Relaxed structures: Cmmm Nb5B6(010) on Fm-3m Al(100)

4 cells of Nb5B6(010) on 5 of Al(100), with [001] along [01-3]; the film is strained by −0.2% and −4.7% in the plane and +1.4% along its normal. The learned potential PET-MAD placed the film on the substrate, for up to three pairs of terminations. DFT then relaxed up to 6 Å on each side of the interface, with the rest of the substrate held and the rest of the film rigid, and the same atoms of each slab alone.

The interface (30 Al, 48 B and 40 Nb atoms), relaxed in r2SCAN+rVV10:
118
Lattice="2.8127 5.6254 0 -5.6254 2.8127 0 0 0 48" pbc="T T F"
Al -1.409 1.403 7.245
Al -4.221 4.216 7.245
Al -1.409 4.216 7.245
Al 1.404 4.216 7.245
Al -1.409 7.028 7.245
Al -2.815 2.811 9.275
Al -0.002 2.811 9.275
Al -2.815 5.624 9.275
Al -0.003 5.624 9.275
Al 2.81 5.624 9.275
Al -1.407 1.406 11.289
Al -4.219 4.219 11.289
Al -1.407 4.219 11.289
Al 1.406 4.219 11.289
Al -1.407 7.031 11.289
Al -2.784 2.818 13.277
Al 0.006 2.784 13.276
Al -2.813 5.627 13.313
Al 2.785 5.623 13.277
Al -0.005 5.656 13.276
Al -1.372 4.114 15.22
Al -4.323 4.188 15.222
Al 1.373 4.33 15.221
Al -1.3 7.069 15.22
Al -1.405 1.409 15.479
Al -2.81 5.63 16.775
Al 0.544 2.053 17.819
Al -2.044 3.358 17.817
Al 2.053 5.095 17.816
Al -0.537 6.4 17.818
Nb -2.808 5.633 19.494
Nb -1.402 1.414 19.63
Nb -4.215 2.82 19.564
Nb 0.004 4.227 19.579
B 0.714 2.119 20.41
B -2.107 3.529 20.411
B 2.115 4.924 20.411
B -0.705 6.335 20.41
B -0.696 2.824 21.39
B -3.51 4.229 21.355
B 0.705 5.629 21.391
B -2.107 7.037 21.355
Nb 0.01 0.708 22.179
Nb -2.814 2.12 22.179
Nb 1.415 3.521 22.167
Nb -1.407 4.932 22.167
Nb -0.698 2.822 24.015
Nb -3.511 4.227 24.018
Nb 0.707 5.632 24.015
Nb -2.105 7.039 24.018
B 0.004 0.711 24.785
B -2.808 2.117 24.785
B 1.411 3.523 24.785
B -1.402 4.93 24.785
B -1.402 1.415 25.75
B -4.215 2.821 25.75
B 0.005 4.227 25.75
B -2.808 5.634 25.75
Nb 0.708 2.118 26.662
Nb -2.104 3.525 26.662
Nb 2.115 4.931 26.662
Nb -0.698 6.337 26.662
B -1.402 1.415 27.576
B -4.215 2.821 27.576
B 0.004 4.227 27.576
B -2.809 5.634 27.576
B 0.004 0.711 28.542
B -2.809 2.117 28.542
B 1.41 3.524 28.542
B -1.402 4.93 28.542
Nb -0.699 2.82 29.303
Nb -3.512 4.226 29.303
Nb 0.707 5.633 29.303
Nb -2.106 7.039 29.303
Nb 0.004 0.711 31.139
Nb -2.809 2.117 31.139
Nb 1.41 3.523 31.139
Nb -1.403 4.93 31.139
B -0.699 2.82 31.918
B -3.512 4.226 31.918
B 0.707 5.633 31.918
B -2.105 7.039 31.918
B 0.707 2.117 32.945
B -2.106 3.524 32.945
B 2.113 4.93 32.945
B -0.699 6.336 32.945
Nb -1.402 1.414 33.723
Nb -4.215 2.82 33.723
Nb 0.004 4.226 33.723
Nb -2.809 5.633 33.723
Nb 0.707 2.117 35.558
Nb -2.106 3.523 35.558
Nb 2.113 4.93 35.558
Nb -0.7 6.336 35.558
B -1.404 1.415 36.318
B -4.216 2.821 36.318
B 0.003 4.228 36.318
B -2.81 5.634 36.318
B 0.001 0.712 37.277
B -2.812 2.118 37.277
B 1.407 3.524 37.277
B -1.405 4.931 37.277
Nb -0.701 2.822 38.181
Nb -3.514 4.229 38.181
Nb 0.705 5.635 38.181
Nb -2.108 7.041 38.181
B 0.001 0.711 39.096
B -2.812 2.117 39.096
B 1.407 3.523 39.096
B -1.405 4.93 39.096
B -1.405 1.412 40.049
B -4.218 2.819 40.049
B 0.001 4.225 40.049
B -2.812 5.631 40.049
Nb 0.705 2.117 40.771
Nb -2.108 3.523 40.771
Nb 2.111 4.93 40.771
Nb -0.702 6.336 40.771

The strained slab of Cmmm Nb5B6(010) alone (48 B and 40 Nb atoms), relaxed in r2SCAN+rVV10:
88
Lattice="2.8127 5.6254 0 -5.6254 2.8127 0 0 0 34.56" pbc="T T F"
Nb -1.397 1.417 6.657
Nb -4.215 2.825 6.657
Nb 0.005 4.231 6.657
Nb -2.804 5.636 6.657
B 0.71 2.121 7.473
B -2.103 3.527 7.473
B 2.116 4.933 7.473
B -0.696 6.34 7.473
B -0.696 2.824 8.4
B -3.509 4.23 8.4
B 0.71 5.637 8.4
B -2.103 7.043 8.401
Nb 0.007 0.714 9.228
Nb -2.806 2.121 9.227
Nb 1.413 3.527 9.227
Nb -1.4 4.933 9.228
Nb -0.696 2.824 11.1
Nb -3.509 4.23 11.1
Nb 0.71 5.637 11.1
Nb -2.103 7.043 11.1
B 0.007 0.714 11.856
B -2.806 2.12 11.856
B 1.413 3.527 11.856
B -1.4 4.933 11.856
B -1.399 1.418 12.82
B -4.212 2.825 12.82
B 0.007 4.231 12.82
B -2.806 5.637 12.82
Nb 0.711 2.122 13.733
Nb -2.102 3.528 13.733
Nb 2.117 4.935 13.733
Nb -0.696 6.341 13.733
B -1.4 1.418 14.647
B -4.213 2.824 14.647
B 0.006 4.231 14.647
B -2.806 5.637 14.647
B 0.006 0.714 15.613
B -2.807 2.121 15.613
B 1.413 3.527 15.613
B -1.4 4.933 15.613
Nb -0.697 2.823 16.374
Nb -3.51 4.23 16.374
Nb 0.709 5.636 16.374
Nb -2.103 7.043 16.374
Nb 0.006 0.714 18.21
Nb -2.807 2.12 18.21
Nb 1.412 3.527 18.21
Nb -1.401 4.933 18.21
B -0.697 2.824 18.988
B -3.509 4.23 18.988
B 0.71 5.636 18.988
B -2.103 7.043 18.988
B 0.71 2.121 20.016
B -2.103 3.527 20.016
B 2.116 4.933 20.016
B -0.697 6.34 20.016
Nb -1.4 1.417 20.793
Nb -4.213 2.823 20.793
Nb 0.006 4.23 20.793
Nb -2.806 5.636 20.793
Nb 0.709 2.12 22.629
Nb -2.104 3.527 22.629
Nb 2.115 4.933 22.629
Nb -0.697 6.339 22.629
B -1.401 1.418 23.389
B -4.214 2.825 23.389
B 0.005 4.231 23.389
B -2.808 5.637 23.389
B 0.003 0.715 24.347
B -2.81 2.122 24.347
B 1.409 3.528 24.347
B -1.403 4.934 24.347
Nb -0.699 2.826 25.252
Nb -3.512 4.232 25.252
Nb 0.707 5.638 25.252
Nb -2.105 7.045 25.252
B 0.003 0.714 26.167
B -2.809 2.12 26.167
B 1.41 3.527 26.167
B -1.403 4.933 26.167
B -1.403 1.416 27.12
B -4.216 2.822 27.12
B 0.003 4.229 27.12
B -2.809 5.635 27.12
Nb 0.707 2.12 27.842
Nb -2.106 3.527 27.842
Nb 2.113 4.933 27.842
Nb -0.699 6.339 27.842

The interface (30 Al, 48 B and 40 Nb atoms), relaxed in r2SCAN+rVV10:
118
Lattice="2.8127 5.6254 0 -5.6254 2.8127 0 0 0 48" pbc="T T F"
Al -1.409 1.403 7.244
Al -4.221 4.216 7.244
Al -1.409 4.216 7.244
Al 1.404 4.216 7.244
Al -1.409 7.028 7.244
Al -2.815 2.811 9.274
Al -0.002 2.811 9.274
Al -2.815 5.624 9.274
Al -0.003 5.624 9.274
Al 2.81 5.624 9.274
Al -1.407 1.406 11.287
Al -4.219 4.219 11.287
Al -1.407 4.219 11.287
Al 1.406 4.219 11.287
Al -1.407 7.031 11.287
Al -2.811 2.814 13.302
Al -0.001 2.844 13.272
Al -2.838 5.624 13.272
Al 0.03 5.629 13.272
Al -2.807 8.409 13.272
Al -1.369 1.303 15.208
Al -4.249 4.327 15.211
Al -1.299 4.255 15.211
Al -1.505 7.002 15.212
Al 1.411 4.222 15.484
Al -2.805 2.816 16.771
Al -0.516 3.584 17.783
Al -3.567 5.108 17.78
Al 0.776 6.153 17.781
Al -2.277 7.676 17.784
Nb -2.802 2.817 19.485
Nb 0.011 1.411 19.565
Nb 1.417 4.224 19.622
Nb -1.395 5.63 19.557
B -0.7 3.518 20.382
B -3.504 4.918 20.383
B 0.714 6.343 20.383
B -2.09 7.742 20.382
B 0.71 2.81 21.309
B -2.101 4.22 21.28
B 2.126 5.638 21.309
B -0.689 7.04 21.28
Nb -1.398 2.116 22.223
Nb -4.205 3.519 22.223
Nb 0.007 4.929 22.229
Nb -2.797 6.331 22.229
B 0.713 2.816 23.138
B -2.099 4.223 23.135
B 2.122 5.632 23.138
B -0.691 7.038 23.135
B -0.693 3.521 24.1
B -3.504 4.926 24.1
B 0.714 6.335 24.1
B -2.097 7.74 24.1
Nb 0.012 1.411 24.871
Nb -2.801 2.818 24.871
Nb 1.418 4.224 24.871
Nb -1.395 5.63 24.871
Nb -0.692 3.521 26.707
Nb -3.505 4.927 26.707
Nb 0.714 6.334 26.707
Nb -2.098 7.74 26.707
B 0.012 1.411 27.485
B -2.801 2.818 27.485
B 1.418 4.224 27.485
B -1.395 5.63 27.485
B -1.395 2.115 28.513
B -4.207 3.521 28.513
B 0.012 4.927 28.513
B -2.801 6.334 28.513
Nb 0.715 2.817 29.29
Nb -2.098 4.224 29.29
Nb 2.121 5.63 29.29
Nb -0.692 7.036 29.29
Nb -1.395 2.115 31.126
Nb -4.208 3.521 31.126
Nb 0.011 4.927 31.126
Nb -2.801 6.333 31.126
B 0.715 2.818 31.889
B -2.098 4.224 31.889
B 2.121 5.63 31.889
B -0.691 7.037 31.889
B -0.691 3.522 32.854
B -3.504 4.928 32.854
B 0.715 6.334 32.854
B -2.097 7.741 32.854
Nb 0.013 1.413 33.767
Nb -2.8 2.819 33.767
Nb 1.419 4.226 33.767
Nb -1.394 5.632 33.767
B -0.691 3.522 34.681
B -3.504 4.928 34.681
B 0.715 6.334 34.681
B -2.098 7.741 34.681
B 0.715 2.818 35.647
B -2.098 4.224 35.647
B 2.121 5.631 35.647
B -0.692 7.037 35.647
Nb -1.395 2.115 36.399
Nb -4.207 3.522 36.399
Nb 0.012 4.928 36.399
Nb -2.801 6.334 36.399
Nb 0.716 2.816 38.236
Nb -2.097 4.223 38.236
Nb 2.122 5.629 38.236
Nb -0.691 7.036 38.236
B -1.395 2.114 39.022
B -4.208 3.52 39.022
B 0.011 4.926 39.022
B -2.802 6.333 39.022
B 0.011 1.409 40.002
B -2.802 2.815 40.002
B 1.417 4.221 40.002
B -1.396 5.628 40.002
Nb -0.693 3.521 40.781
Nb -3.505 4.927 40.781
Nb 0.714 6.333 40.781
Nb -2.099 7.74 40.781

The strained slab of Cmmm Nb5B6(010) alone (48 B and 40 Nb atoms), relaxed in r2SCAN+rVV10:
88
Lattice="2.8127 5.6254 0 -5.6254 2.8127 0 0 0 34.56" pbc="T T F"
Nb 0.016 1.412 6.678
Nb -2.797 2.818 6.678
Nb 1.423 4.224 6.678
Nb -1.39 5.631 6.678
B -0.687 3.521 7.431
B -3.5 4.928 7.431
B 0.719 6.334 7.431
B -2.093 7.74 7.431
B 0.719 2.818 8.337
B -2.093 4.225 8.337
B 2.126 5.631 8.337
B -0.687 7.037 8.337
Nb -1.39 2.115 9.29
Nb -4.203 3.521 9.29
Nb 0.016 4.928 9.29
Nb -2.797 6.334 9.29
B 0.719 2.818 10.198
B -2.093 4.225 10.198
B 2.126 5.631 10.198
B -0.687 7.037 10.198
B -0.687 3.521 11.157
B -3.499 4.928 11.157
B 0.72 6.334 11.157
B -2.093 7.74 11.157
Nb 0.016 1.412 11.931
Nb -2.796 2.818 11.931
Nb 1.423 4.225 11.931
Nb -1.39 5.631 11.931
Nb -0.687 3.521 13.767
Nb -3.5 4.928 13.767
Nb 0.719 6.334 13.767
Nb -2.093 7.74 13.767
B 0.017 1.412 14.546
B -2.796 2.818 14.546
B 1.423 4.225 14.546
B -1.39 5.631 14.546
B -1.39 2.115 15.574
B -4.202 3.522 15.574
B 0.017 4.928 15.574
B -2.796 6.334 15.574
Nb 0.72 2.818 16.351
Nb -2.093 4.224 16.351
Nb 2.126 5.631 16.351
Nb -0.687 7.037 16.351
Nb -1.39 2.115 18.187
Nb -4.203 3.521 18.187
Nb 0.016 4.928 18.187
Nb -2.797 6.334 18.187
B 0.72 2.818 18.95
B -2.093 4.225 18.95
B 2.126 5.631 18.95
B -0.686 7.037 18.95
B -0.686 3.522 19.914
B -3.499 4.929 19.914
B 0.72 6.335 19.914
B -2.092 7.741 19.914
Nb 0.018 1.413 20.827
Nb -2.795 2.82 20.827
Nb 1.424 4.226 20.827
Nb -1.389 5.633 20.827
B -0.686 3.522 21.741
B -3.499 4.929 21.741
B 0.72 6.335 21.741
B -2.093 7.741 21.741
B 0.72 2.819 22.707
B -2.093 4.225 22.707
B 2.126 5.631 22.707
B -0.687 7.038 22.707
Nb -1.39 2.116 23.46
Nb -4.202 3.522 23.46
Nb 0.017 4.928 23.46
Nb -2.796 6.335 23.46
Nb 0.721 2.817 25.296
Nb -2.092 4.223 25.296
Nb 2.127 5.63 25.296
Nb -0.686 7.036 25.296
B -1.39 2.114 26.083
B -4.203 3.521 26.083
B 0.016 4.927 26.083
B -2.797 6.333 26.083
B 0.015 1.409 27.062
B -2.797 2.816 27.062
B 1.422 4.222 27.062
B -1.391 5.628 27.062
Nb -0.688 3.521 27.841
Nb -3.5 4.927 27.841
Nb 0.719 6.334 27.841
Nb -2.094 7.74 27.841
